Crystal record: BeCu2BrCl3 (Cm)

BeCu2BrCl3 was built from BeCu2Cl4 (I-42m; itself a constructed crystal) by replacing 25% of the Cl by Br in an ordered pattern.

Method
Structure relaxed by r2SCAN in our DFT code. Also run on that structure: the hybrid HSE06 (VASP) and the hybrid DSH (our DFT code). Relaxed separately: PBEsol (our DFT code).

Computing times, on virtual CPUs of a shared AMD EPYC server
Method | k-points | One run
r2SCAN (our DFT code) | 6×6×6 | 88 s on 1 CPU
PBEsol (our DFT code) | 6×6×6 | 58 s on 1 CPU
HSE06 (VASP) | 4×4×4 | not given
DSH (our DFT code) | 4×4×4 | 2.2 min on 1 CPU
One run is the wall time to compute the 7-atom cell from scratch, at fixed geometry with those k-points, plus any analysis of its bands, orbitals and charges, which differs between methods. One run of DSH (our DFT code) leaves out the run for its permittivity.

The formation energy's elemental references include the Br2 molecule. DSH is the doubly screened hybrid on PBE, with full exact exchange at short range, a share 1/ε∞ at long range, and a range that follows from the valence electrons' density. By the cell's electronic permittivity in r2SCAN, 1/ε∞ is 27.8%.

Structure
The crystal is monoclinic (Cm). Its primitive cell in extended XYZ format, in Å:
7
Lattice="-2.6622 2.6622 4.8891 2.7457 -2.7457 4.9837 2.713 2.7965 -4.9364" pbc="T T T"
Be 2.705 -2.705 4.946
Br -1.377 1.377 6.019
Cl 1.568 1.538 3.788
Cl 1.542 -1.542 6.132
Cl 1.175 1.229 -1.149
Cu 2.79 0.031 2.52
Cu 0.02 2.669 2.473

Be has 1 Br at 2.21 and 3 Cl at 2.03 Å; Cu has 1 Br at 2.43 and 3 Cl at 2.32 Å.

Properties
Band gap (eV): r2SCAN gives 2.50, HSE06 gives 3.92, PBEsol gives 2.09, DSH gives 5.99
Formation energy (eV/atom): r2SCAN gives −0.966, PBEsol gives −0.828
Volume per atom (Å³): r2SCAN gives 21.01, PBEsol gives 20.28
Mean static permittivity: r2SCAN gives 5.6, PBEsol gives 5.8
Bulk modulus (GPa): PBEsol gives 33
Harmonic-mean electron mass (m_e): r2SCAN gives 0.350, PBEsol gives 0.325

In r2SCAN the gap is direct; the valence edge is mainly Cu d. BEEF-vdW in the program VASP disagrees on the volume per atom, giving 22.53 Å³.

Stability
At 0 K, r2SCAN finds no imaginary vibration at the zone centre.